Relaxed structures: Fd-3m ZnFe2O4(100) on Fd-3m CoCr2O4(100)

1 cell of ZnFe2O4(100) on 1 of CoCr2O4(100), with [011] along [011]; the film is strained by −0.9% and −1.7% in the plane and +1.5% along its normal. The learned potential PET-MAD placed the film on the substrate, for up to three pairs of terminations. DFT then relaxed up to 6 Å on each side of the interface, with the rest of the substrate held and the rest of the film rigid, and the same atoms of each slab alone.

The interface (9 Co, 18 Cr, 22 Fe, 80 O and 11 Zn atoms), relaxed in r2SCAN+rVV10:
140
Lattice="5.8707 0 0 0 5.8707 0 0 0 56" pbc="T T F"
O 4.358 5.596 6.838
O 1.274 0.943 6.861
Cr 2.889 0.494 7.204
Co 5.846 0.055 7.896
O 2.992 1.593 8.951
O 2.875 4.175 9.002
Cr 1.483 2.883 9.148
O 0.007 4.242 9.129
O 5.824 1.663 9.21
Cr 4.352 2.994 9.201
Co 2.94 5.802 10.135
O 1.328 2.924 11.111
O 4.535 2.963 11.135
Cr 5.854 1.473 11.188
Cr 0.02 4.411 11.17
O 1.333 0.003 11.267
O 4.54 5.866 11.271
Co 2.923 2.937 12.246
O 0 1.339 13.172
O 0 4.532 13.172
Cr 1.468 0 13.263
Cr 4.403 0 13.263
O 2.935 1.339 13.354
O 2.935 4.532 13.354
Co 0 2.935 14.3
O 1.596 0 15.247
O 4.275 0 15.247
Cr 2.935 1.468 15.338
Cr 2.935 4.403 15.338
O 1.596 2.935 15.429
O 4.275 2.935 15.429
Co 0 0 16.376
O 2.935 1.596 17.323
O 2.935 4.275 17.323
Cr 1.468 2.935 17.414
Cr 4.403 2.935 17.414
O 0 1.596 17.505
O 0 4.275 17.505
Co 2.935 0 18.452
O 1.339 2.935 19.399
O 4.532 2.935 19.399
Cr 0 1.468 19.489
Cr 0 4.403 19.489
O 1.339 0 19.58
O 4.532 0 19.58
Co 2.934 2.937 20.538
O 5.869 1.335 21.46
O 5.869 4.538 21.46
Cr 1.467 0.001 21.562
Cr 4.4 0.002 21.56
O 2.936 1.332 21.647
O 2.936 4.542 21.648
Co 5.857 2.937 22.593
O 1.598 0.003 23.534
O 4.266 0.004 23.523
Cr 2.931 1.474 23.633
Cr 2.933 4.404 23.633
O 1.611 2.939 23.67
O 4.265 2.937 23.724
Co 5.863 0.013 24.659
O 2.969 1.584 25.599
O 2.974 4.299 25.601
Fe 1.493 2.945 25.705
Cr 4.421 2.942 25.713
O 5.851 1.581 25.794
O 5.847 4.286 25.771
Zn 2.947 0.007 26.764
O 1.358 2.937 27.708
O 4.498 2.923 27.69
Fe 0.006 1.463 27.813
Fe 5.856 4.396 27.809
O 4.512 0.002 27.91
O 1.361 5.866 27.893
Zn 2.933 2.934 28.869
O 0.008 1.362 29.829
O 5.868 4.507 29.829
Fe 4.402 0.005 29.933
Fe 1.472 5.863 29.927
O 2.928 1.355 30.013
O 2.944 4.512 30.013
Zn 0.002 2.935 31.003
O 4.265 0.076 31.966
Fe 2.936 1.466 32.044
Fe 2.936 4.401 32.043
O 1.609 5.794 31.966
O 1.609 2.858 32.121
O 4.264 3.01 32.122
Zn 0.001 5.869 33.106
O 3.013 1.605 34.092
O 2.859 4.262 34.092
O 0.077 1.605 34.245
Fe 1.47 2.933 34.168
Fe 4.404 2.935 34.17
O 5.796 4.261 34.244
Zn 2.936 5.869 35.231
O 4.544 2.859 36.215
O 1.33 3.011 36.215
Fe 0 1.466 36.292
Fe 0.001 4.401 36.293
O 1.329 0.075 36.371
O 4.544 5.793 36.37
Zn 2.937 2.934 37.355
O 5.794 1.327 38.341
O 0.077 4.54 38.341
Fe 1.469 5.87 38.419
Fe 4.405 5.869 38.417
O 2.861 1.325 38.493
O 3.013 4.54 38.494
Zn 0 2.933 39.48
O 4.265 0.076 40.464
Fe 2.936 1.466 40.542
Fe 2.936 4.401 40.541
O 1.609 5.794 40.464
O 1.609 2.858 40.619
O 4.264 3.01 40.62
Zn 0.001 5.869 41.604
O 3.013 1.605 42.59
O 2.859 4.262 42.59
O 0.077 1.605 42.743
Fe 1.47 2.933 42.666
Fe 4.404 2.935 42.668
O 5.796 4.261 42.742
Zn 2.857 0.002 43.699
O 4.534 0.031 44.735
Fe 0.036 1.465 44.74
O 1.326 2.94 44.659
O 4.556 2.911 44.66
Fe 0.008 4.414 44.742
O 1.302 0.006 44.892
Zn 2.924 2.815 45.775
Fe 4.271 0.028 46.615
O 5.752 4.574 46.707
O 5.781 1.334 46.841
O 2.978 4.479 46.85
O 2.881 1.243 46.928
Fe 1.4 5.868 47.067
Zn 5.348 2.974 47.785
Fe 2.867 4.209 48.784
O 1.469 5.247 48.869
O 4.262 3.311 49.253

The strained slab of Fd-3m ZnFe2O4(100) alone (22 Fe, 44 O and 11 Zn atoms), relaxed in r2SCAN+rVV10:
77
Lattice="5.8707 0 0 0 5.8707 0 0 0 38.4" pbc="T T F"
O 2.556 1.553 7.264
O 0.546 4.343 7.546
Fe 1.832 3.085 7.687
Zn 2.902 0.522 8.745
Fe 5.822 4.49 9.309
O 4.591 2.998 9.549
O 1.44 2.915 9.574
O 4.519 0.11 9.663
O 1.304 0.093 9.77
Fe 5.854 1.644 9.868
Zn 3.046 2.941 10.744
O 5.861 4.553 11.664
Fe 1.471 5.823 11.748
O 5.856 1.404 11.757
Fe 4.431 5.842 11.772
O 2.941 1.341 11.854
O 2.958 4.516 11.863
Zn 0.006 3.016 12.868
O 4.266 0.079 13.813
O 1.609 5.798 13.813
Fe 2.937 1.469 13.891
Fe 2.937 4.405 13.89
O 1.609 2.862 13.967
O 4.265 3.014 13.969
Zn 0.002 0.002 14.953
O 3.013 1.608 15.939
O 2.86 4.266 15.939
Fe 1.47 2.937 16.015
Fe 4.405 2.938 16.016
O 0.078 1.608 16.092
O 5.797 4.264 16.09
Zn 2.936 0.001 17.078
Fe 0.001 1.469 18.139
O 4.545 2.862 18.062
O 1.331 3.014 18.062
Fe 0.002 4.404 18.14
O 1.33 0.078 18.218
O 4.545 5.797 18.216
Zn 2.937 2.937 19.201
O 5.795 1.33 20.188
O 0.078 4.544 20.188
Fe 1.469 0.003 20.265
Fe 4.406 0.002 20.264
O 2.862 1.329 20.339
O 3.013 4.543 20.341
Zn 0.001 2.937 21.327
O 4.266 0.079 22.311
O 1.609 5.798 22.311
Fe 2.937 1.469 22.389
Fe 2.937 4.405 22.388
O 1.609 2.862 22.465
O 4.265 3.014 22.467
Zn 0.002 0.002 23.451
O 3.013 1.608 24.437
O 2.86 4.266 24.437
Fe 1.47 2.937 24.512
Fe 4.405 2.938 24.514
O 0.078 1.608 24.59
O 5.797 4.264 24.588
Zn 2.858 0.005 25.545
O 1.327 2.944 26.506
O 4.557 2.914 26.507
O 4.535 0.035 26.581
Fe 0.037 1.469 26.587
Fe 0.009 4.417 26.588
O 1.303 0.01 26.738
Zn 2.925 2.819 27.622
Fe 4.272 0.032 28.462
O 5.753 4.578 28.553
O 5.782 1.337 28.688
O 2.979 4.482 28.696
O 2.881 1.246 28.774
Fe 1.4 0.001 28.913
Zn 5.349 2.978 29.632
Fe 2.868 4.213 30.63
O 1.47 5.25 30.716
O 4.262 3.314 31.099

The interface (9 Co, 18 Cr, 22 Fe, 80 O and 11 Zn atoms), relaxed in r2SCAN+rVV10:
140
Lattice="5.8707 0 0 0 5.8707 0 0 0 56" pbc="T T F"
O 4.264 0.396 6.833
O 1.461 2.316 7.221
Cr 2.861 1.28 7.303
Co 5.339 0.039 8.303
Cr 1.395 2.934 9.025
O 2.974 1.539 9.237
O 2.88 4.177 9.155
O 5.774 4.269 9.248
O 5.75 1.637 9.384
Cr 4.267 2.959 9.473
Co 2.92 5.746 10.312
O 1.301 2.946 11.192
Cr 0.012 1.48 11.347
Cr 0.025 4.402 11.349
O 4.528 2.964 11.351
O 1.327 5.868 11.436
O 4.547 5.855 11.435
Co 2.854 2.935 12.387
O 0 1.339 13.334
O 0 4.532 13.334
Cr 1.468 0 13.425
Cr 4.403 0 13.425
O 2.935 1.339 13.516
O 2.935 4.532 13.516
Co 0 2.935 14.463
O 1.596 0 15.41
O 4.275 0 15.41
Cr 2.935 1.468 15.501
Cr 2.935 4.403 15.501
O 1.596 2.935 15.591
O 4.275 2.935 15.591
Co 0 0 16.538
O 2.935 1.596 17.485
O 2.935 4.275 17.485
Cr 1.468 2.935 17.576
Cr 4.403 2.935 17.576
O 0 1.596 17.667
O 0 4.275 17.667
Co 2.935 0 18.614
O 1.339 2.935 19.561
O 4.532 2.935 19.561
O 1.339 0 19.743
O 4.532 0 19.743
Cr 0 1.468 19.652
Cr 0 4.403 19.652
Co 2.934 2.937 20.693
O 5.87 1.334 21.627
O 5.869 4.539 21.627
Cr 1.468 0.001 21.721
Cr 4.4 0.001 21.719
O 2.936 1.333 21.812
O 2.937 4.541 21.812
Co 5.855 2.937 22.749
O 1.6 0.002 23.7
O 4.265 0.004 23.689
Cr 2.932 1.473 23.793
O 1.609 2.938 23.834
Cr 2.934 4.404 23.793
O 4.266 2.936 23.89
Co 5.864 0.013 24.816
O 2.969 1.584 25.765
O 2.974 4.297 25.766
Fe 1.494 2.943 25.859
Cr 4.42 2.942 25.874
O 5.847 4.287 25.936
O 5.851 1.578 25.959
Zn 2.947 0.006 26.923
O 1.357 2.937 27.873
O 4.498 2.922 27.855
Fe 0.006 1.463 27.97
Fe 5.857 4.394 27.966
O 4.512 0.001 28.075
O 1.361 5.865 28.059
Zn 2.931 2.934 29.029
O 0.007 1.361 29.993
O 5.867 4.509 29.993
Fe 4.402 0.004 30.091
Fe 1.471 5.864 30.086
O 2.928 1.356 30.178
O 2.942 4.512 30.178
Zn 0 2.935 31.161
O 4.264 0.076 32.128
O 1.608 5.795 32.128
Fe 2.935 1.466 32.206
Fe 2.935 4.402 32.205
O 1.607 2.859 32.282
O 4.263 3.011 32.284
Zn 0 5.87 33.267
O 3.011 1.605 34.254
Fe 1.468 2.934 34.329
Fe 4.403 2.935 34.331
O 2.858 4.263 34.254
O 0.076 1.605 34.407
O 5.795 4.261 34.405
Zn 2.934 5.869 35.393
O 4.543 2.859 36.377
O 1.329 3.011 36.377
O 1.328 0.075 36.532
Fe 5.87 1.466 36.454
Fe 0 4.401 36.455
O 4.543 5.794 36.531
Zn 2.936 2.934 37.516
O 5.793 1.327 38.503
O 0.076 4.541 38.503
Fe 1.467 0 38.58
Fe 4.404 5.869 38.578
O 2.86 1.326 38.654
O 3.011 4.54 38.656
Zn 5.87 2.934 39.642
O 4.264 0.076 40.626
O 1.608 5.795 40.626
Fe 2.935 1.466 40.703
Fe 2.935 4.402 40.703
O 1.607 2.859 40.78
O 4.263 3.011 40.782
Zn 0 5.87 41.765
O 3.011 1.605 42.752
Fe 1.468 2.934 42.827
Fe 4.403 2.935 42.829
O 2.858 4.263 42.752
O 0.076 1.605 42.905
O 5.795 4.261 42.903
Zn 2.95 0 43.837
O 1.329 2.938 44.824
O 4.542 2.929 44.827
O 1.335 0.022 44.949
Fe 5.86 1.475 44.918
Fe 0.009 4.406 44.899
O 4.546 5.862 44.976
Zn 2.932 2.868 45.954
Fe 1.519 0.054 46.885
O 0.044 4.599 46.877
Fe 4.388 5.822 46.94
O 5.869 1.306 46.963
O 2.993 1.239 47.085
O 2.881 4.527 47.138
Zn 0.029 2.987 48.19
Fe 2.989 3.428 48.889
O 4.604 3.876 49.232
O 1.514 2.671 49.257

The strained slab of Fd-3m ZnFe2O4(100) alone (22 Fe, 44 O and 11 Zn atoms), relaxed in r2SCAN+rVV10:
77
Lattice="5.8707 0 0 0 5.8707 0 0 0 38.4" pbc="T T F"
O 2.504 4.316 7.327
O 0.498 1.605 7.642
Fe 1.846 2.756 7.769
Zn 2.908 5.302 8.83
Fe 5.826 1.388 9.382
O 4.59 2.862 9.623
O 1.47 2.967 9.682
O 4.523 5.765 9.736
O 1.312 5.787 9.828
Fe 5.844 4.237 9.936
Zn 3.049 2.935 10.835
O 5.868 1.325 11.742
Fe 1.448 0.043 11.82
O 5.854 4.476 11.83
Fe 4.41 0.057 11.85
O 2.929 1.357 11.944
O 2.955 4.541 11.94
Zn 0.001 2.868 12.942
O 4.264 0.079 13.892
O 1.608 5.798 13.892
Fe 2.935 1.469 13.97
O 1.607 2.862 14.046
O 4.263 3.014 14.048
Fe 2.935 4.405 13.969
Zn 0 0.003 15.031
O 3.011 1.609 16.018
O 2.858 4.266 16.018
Fe 1.468 2.937 16.093
Fe 4.403 2.939 16.095
O 0.076 1.608 16.171
O 5.795 4.265 16.169
Zn 2.934 0.002 17.157
O 4.543 2.863 18.141
O 1.329 3.015 18.141
Fe 5.87 1.47 18.218
Fe 0 4.405 18.218
O 1.328 0.079 18.297
O 4.543 5.797 18.295
Zn 2.936 2.938 19.28
Fe 1.467 0.003 20.344
Fe 4.404 0.002 20.343
O 5.793 1.331 20.267
O 0.076 4.544 20.267
O 2.86 1.329 20.418
O 3.011 4.544 20.42
Zn 5.87 2.937 21.406
O 4.264 0.079 22.39
O 1.608 5.798 22.39
Fe 2.935 1.469 22.468
O 1.607 2.862 22.544
O 4.263 3.014 22.546
Fe 2.935 4.405 22.467
Zn 0 0.003 23.529
O 3.011 1.609 24.516
O 2.858 4.266 24.516
Fe 1.468 2.937 24.591
Fe 4.403 2.939 24.593
O 0.076 1.608 24.669
O 5.795 4.265 24.667
Zn 2.95 0.003 25.601
O 1.329 2.941 26.588
O 4.542 2.933 26.591
O 1.335 0.026 26.713
Fe 5.86 1.478 26.682
Fe 0.009 4.409 26.663
O 4.546 5.865 26.74
Zn 2.932 2.871 27.718
Fe 1.519 0.057 28.649
O 0.044 4.603 28.642
O 5.869 1.309 28.727
Fe 4.388 5.825 28.704
O 2.993 1.243 28.849
O 2.881 4.531 28.902
Zn 0.029 2.991 29.954
Fe 2.989 3.432 30.653
O 1.514 2.674 31.021
O 4.604 3.879 30.996

The interface (9 Co, 18 Cr, 22 Fe, 80 O and 11 Zn atoms), relaxed in r2SCAN+rVV10:
140
Lattice="5.8707 0 0 0 5.8707 0 0 0 56" pbc="T T F"
O 1.274 0.943 6.939
O 4.358 5.596 6.917
Cr 2.889 0.494 7.282
Co 5.846 0.055 7.974
O 2.992 1.593 9.03
O 2.875 4.175 9.081
Cr 1.483 2.883 9.226
O 0.007 4.242 9.207
O 5.824 1.663 9.289
Cr 4.352 2.994 9.28
Co 2.94 5.802 10.213
O 1.328 2.924 11.189
O 4.535 2.963 11.214
Cr 0.02 4.411 11.249
O 1.333 0.003 11.346
Cr 5.854 1.473 11.267
O 4.54 5.866 11.349
Co 2.923 2.937 12.325
Cr 1.468 0 13.341
Cr 4.403 0 13.341
O 0 1.339 13.251
O 0 4.532 13.251
O 2.935 1.339 13.432
O 2.935 4.532 13.432
Co 0 2.935 14.379
O 1.596 0 15.326
O 4.275 0 15.326
Cr 2.935 1.468 15.417
Cr 2.935 4.403 15.417
O 1.596 2.935 15.508
O 4.275 2.935 15.508
Co 0 0 16.455
O 2.935 1.596 17.402
O 2.935 4.275 17.402
Cr 1.468 2.935 17.493
Cr 4.403 2.935 17.493
O 0 1.596 17.584
O 0 4.275 17.584
Co 2.935 0 18.53
O 1.339 2.935 19.477
O 4.532 2.935 19.477
Cr 0 1.468 19.568
Cr 0 4.403 19.568
O 1.339 0 19.659
O 4.532 0 19.659
Co 2.934 2.937 20.617
O 5.869 1.336 21.539
O 5.869 4.538 21.539
Cr 1.467 0.002 21.641
Cr 4.4 0.002 21.639
O 2.936 1.332 21.726
O 2.936 4.543 21.726
Co 5.857 2.937 22.672
O 1.598 0.004 23.613
O 4.266 0.005 23.602
Cr 2.931 1.474 23.712
O 1.61 2.939 23.748
Cr 2.933 4.405 23.712
O 4.265 2.938 23.802
Co 5.863 0.014 24.738
O 2.969 1.585 25.678
O 2.974 4.3 25.679
Fe 1.493 2.945 25.783
Cr 4.421 2.942 25.792
O 5.847 4.287 25.849
O 5.851 1.581 25.873
Zn 2.947 0.008 26.843
O 1.359 2.937 27.787
O 4.498 2.924 27.768
Fe 0.007 1.464 27.891
Fe 5.856 4.397 27.888
O 4.513 0.003 27.989
O 1.361 5.867 27.971
Zn 2.933 2.934 28.948
O 0.007 1.363 29.908
O 5.868 4.507 29.907
Fe 4.402 0.006 30.011
Fe 1.472 5.863 30.006
O 2.928 1.355 30.091
O 2.943 4.513 30.092
Zn 0.001 2.935 31.081
O 4.265 0.076 32.045
O 1.608 5.794 32.045
Fe 2.936 1.466 32.123
Fe 2.936 4.401 32.122
O 1.608 2.858 32.199
O 4.264 3.01 32.2
Zn 0.001 5.87 33.184
O 3.012 1.605 34.171
Fe 1.469 2.934 34.246
Fe 4.404 2.935 34.248
O 2.859 4.262 34.171
O 0.077 1.605 34.324
O 5.796 4.261 34.322
Zn 2.935 5.869 35.31
O 4.544 2.859 36.294
O 1.329 3.011 36.294
O 1.329 0.075 36.45
Fe 0 1.466 36.371
Fe 0 4.401 36.371
O 4.544 5.794 36.448
Zn 2.936 2.934 37.433
O 5.794 1.327 38.42
O 0.077 4.54 38.419
Fe 1.468 0 38.497
Fe 4.405 5.869 38.495
O 2.861 1.326 38.571
O 3.012 4.54 38.573
Zn 0 2.933 39.559
O 4.265 0.076 40.543
O 1.608 5.794 40.543
Fe 2.936 1.466 40.62
Fe 2.936 4.401 40.62
O 1.608 2.858 40.697
O 4.264 3.01 40.698
Zn 0.001 5.87 41.682
O 3.012 1.605 42.668
Fe 1.469 2.934 42.744
Fe 4.404 2.935 42.746
O 2.859 4.262 42.669
O 0.077 1.605 42.822
O 5.796 4.261 42.82
Zn 2.951 -0.001 43.754
O 1.329 2.938 44.741
O 4.543 2.929 44.744
Fe 5.86 1.475 44.835
Fe 0.01 4.405 44.816
O 1.335 0.022 44.865
O 4.546 5.862 44.892
Zn 2.933 2.867 45.871
Fe 1.52 0.054 46.802
O 0.045 4.599 46.794
O 5.87 1.305 46.88
Fe 4.389 5.822 46.857
O 2.994 1.239 47.002
O 2.882 4.527 47.055
Zn 0.029 2.987 48.107
Fe 2.989 3.428 48.806
O 4.604 3.875 49.149
O 1.515 2.671 49.174
